Relaxed point defects in Sr3Cd2As2Se2 (R-3m)

Each is one defect in a periodic cell, named by the atoms that it adds and removes. Nearby atoms may have rearranged, and its site needn't be the most stable one. Unless it was free, the lattice is the bulk crystal's, which may come from another functional.

One Se vacancy (As14Cd14Se13Sr21), relaxed in r2SCAN+rVV10:
62
Lattice="11.0954 -3.8435 0 -19.9716 -3.8435 0 11.0954 -8.9683 -14.5947" pbc="T T T"
Sr -4.439 -12.812 -14.593
Sr 4.439 -12.812 -14.593
Se -6.658 -11.53 -12.799
Se -2.215 -11.528 -12.809
Se 2.215 -11.528 -12.808
Se 6.665 -11.532 -12.805
Se 11.094 -11.537 -12.809
Se 15.526 -11.534 -12.806
Se 19.971 -11.523 -12.806
Sr 4.438 -10.25 -11.011
Sr 13.313 -10.25 -11.008
Sr -8.878 -10.249 -11.008
Sr -4.437 -10.248 -11.009
Sr 0 -10.25 -11.009
Sr 8.878 -10.248 -11.009
Sr 17.751 -10.25 -11.01
As 6.655 -8.968 -9.15
As -0.002 -12.811 -9.148
As -6.658 -8.967 -9.148
As -2.22 -8.967 -9.148
As 2.22 -8.969 -9.146
As 11.094 -8.968 -9.145
As 15.533 -8.968 -9.149
Cd -2.221 -11.53 -8.265
Cd 2.218 -11.533 -8.262
Cd -4.438 -7.686 -8.263
Cd 0 -7.688 -8.26
Cd 4.436 -7.687 -8.262
Cd 8.872 -7.687 -8.262
Cd 13.314 -7.685 -8.262
Cd -11.092 -8.971 -6.32
Cd -6.65 -8.967 -6.317
Cd -2.215 -8.966 -6.319
Cd 2.219 -8.973 -6.318
Cd 6.654 -8.965 -6.319
Cd 0.002 -5.125 -6.314
Cd 4.438 -5.124 -6.321
As -13.313 -7.688 -5.441
As -8.874 -7.695 -5.434
As -4.43 -7.684 -5.436
As 0.002 -7.685 -5.43
As 4.432 -7.685 -5.435
As 8.879 -7.69 -5.434
As 2.218 -3.844 -5.433
Sr -15.533 -6.405 -3.581
Sr -11.094 -6.405 -3.58
Sr -6.656 -6.406 -3.582
Sr -2.217 -6.404 -3.58
Sr 2.218 -6.405 -3.58
Sr 6.658 -6.407 -3.581
Sr 11.095 -6.409 -3.579
Se -17.755 -5.129 -1.79
Se -13.313 -5.12 -1.79
Se -8.876 -5.122 -1.79
Se -4.435 -5.126 -1.79
Se 4.435 -5.125 -1.791
Se 8.878 -5.128 -1.789
Sr -11.095 -3.843 -0.003
Sr -2.22 -3.844 -0.003
Sr 2.219 -3.844 -0.003
Sr 6.657 -3.843 0.001
Sr -0.001 0 0.001
